Relaxed crystal structures

La2CBr2 (R-3m), relaxed in HSE06+D3:
{"group": "R-3m", "cell": {"a": 3.984, "c": 29.326}, "sites": [["La", "6c", 0, 0, 0.3827], ["C", "3a", 0, 0, 0], ["Br", "6c", 0, 0, 0.2166]]}

La2GeBr2 (R-3m), relaxed in HSE06+D3:
{"group": "R-3m", "cell": {"a": 4.367, "c": 28.998}, "sites": [["La", "6c", 0, 0, 0.3915], ["Ge", "3a", 0, 0, 0], ["Br", "6c", 0, 0, 0.215]]}

Cd2SBr2 (R-3m), relaxed in HSE06+D3:
{"group": "R-3m", "cell": {"a": 3.88, "c": 27.913}, "sites": [["Cd", "6c", 0, 0, 0.3882], ["S", "3a", 0, 0, 0], ["Br", "6c", 0, 0, 0.2213]]}

Cd2SBr2 (I-4m2), relaxed in HSE06+D3:
{"group": "I-4m2", "cell": {"a": 4.112, "c": 17.196}, "sites": [["Cd", "4f", 0, 0.5, 0.0843], ["S", "2a", 0, 0, 0], ["Br", "4e", 0, 0, 0.3228]]}

Zn2SeBr2 (I-4m2), relaxed in HSE06+D3:
{"group": "I-4m2", "cell": {"a": 3.912, "c": 16.849}, "sites": [["Zn", "4f", 0, 0.5, 0.0847], ["Se", "2a", 0, 0, 0], ["Br", "4e", 0, 0, 0.3295]]}

Hg2SeBr2 (I-4m2), relaxed in HSE06+D3:
{"group": "I-4m2", "cell": {"a": 4.255, "c": 16.974}, "sites": [["Hg", "4f", 0, 0.5, 0.0896], ["Se", "2a", 0, 0, 0], ["Br", "4e", 0, 0, 0.3174]]}

Sn2SeBr2 (R-3m), relaxed in HSE06+D3:
{"group": "R-3m", "cell": {"a": 4.229, "c": 29.08}, "sites": [["Sn", "6c", 0, 0, 0.3927], ["Se", "3a", 0, 0, 0], ["Br", "6c", 0, 0, 0.2163]]}

Zn2SeBr2 (P-4m2), relaxed in HSE06+D3:
{"group": "P-4m2", "cell": {"a": 3.903, "c": 16.943}, "sites": [["Zn", "1a", 0, 0, 0], ["Zn", "2f", 0.5, 0.5, 0.1693], ["Zn", "1c", 0.5, 0.5, 0.5], ["Se", "2g", 0, 0.5, 0.0849], ["Br", "2g", 0, 0.5, 0.7451], ["Br", "2g", 0, 0.5, 0.4149]]}

Cd2SeBr2 (P-3m1), relaxed in HSE06+D3:
{"group": "P-3m1", "cell": {"a": 3.963, "c": 18.807}, "sites": [["Cd", "1a", 0, 0, 0], ["Cd", "2d", "1/3", "2/3", 0.828], ["Cd", "1b", 0, 0, 0.5], ["Se", "2d", "1/3", "2/3", 0.086], ["Br", "2c", 0, 0, 0.2548], ["Br", "2d", "1/3", "2/3", 0.5828]]}

CdSe (Fm-3m), relaxed in HSE06+D3:
{"group": "Fm-3m", "cell": {"a": 5.595}, "sites": [["Cd", "4a", 0, 0, 0], ["Se", "4b", 0.5, 0.5, 0.5]]}

WO2Cl2 (Cc), relaxed in HSE06+D3:
{"group": "Cc", "cell": {"a": 14.262, "b": 3.857, "c": 7.621, "beta": 105.39}, "sites": [["W", "4a", 0, 0.056, 0.02], ["O", "4a", 0, 0.0078, 0.2487], ["O", "4a", 0, 0.5057, 0.0021], ["Cl", "4a", 0.1634, 0.9819, 0.064], ["Cl", "4a", 0.8366, 0.9818, 0.9018]]}

WO2Br2 (Cc), relaxed in HSE06+D3:
{"group": "Cc", "cell": {"a": 15.376, "b": 3.855, "c": 7.591, "beta": 104.23}, "sites": [["W", "4a", 0, 0.0573, 0.02], ["O", "4a", 0, 0.008, 0.251], ["O", "4a", 0, 0.5084, 0.0035], ["Br", "4a", 0.1618, 0.9855, 0.0663], ["Br", "4a", 0.8382, 0.9854, 0.9052]]}

Cd2SeBr2 (P3m1), relaxed in HSE06+D3:
{"group": "P3m1", "cell": {"a": 4.105, "c": 9.562}, "sites": [["Br", "1a", 0, 0, 0], ["Cd", "1b", "1/3", "2/3", 0.1703], ["Se", "1c", "2/3", "1/3", 0.3061], ["Cd", "1c", "2/3", "1/3", 0.5644], ["Br", "1b", "1/3", "2/3", 0.7025]]}

Cd2SeBr2 (I-4m2), relaxed in HSE06+D3:
{"group": "I-4m2", "cell": {"a": 4.216, "c": 17.126}, "sites": [["Cd", "4f", 0, 0.5, 0.09], ["Se", "2a", 0, 0, 0], ["Br", "4e", 0, 0, 0.3197]]}

Zn2SeBr2 (Cmc21), relaxed in HSE06+D3:
{"group": "Cmc2_1", "cell": {"a": 3.903, "b": 20.573, "c": 6.48}, "sites": [["Zn", "4a", 0, 0.2793, -0.0131], ["Zn", "4a", 0, 0.3881, 0.5], ["Se", "4a", 0, 0.2785, 0.3627], ["Br", "4a", 0, 0.3912, 0.8732], ["Br", "4a", 0, 0.9462, 0.3735]]}
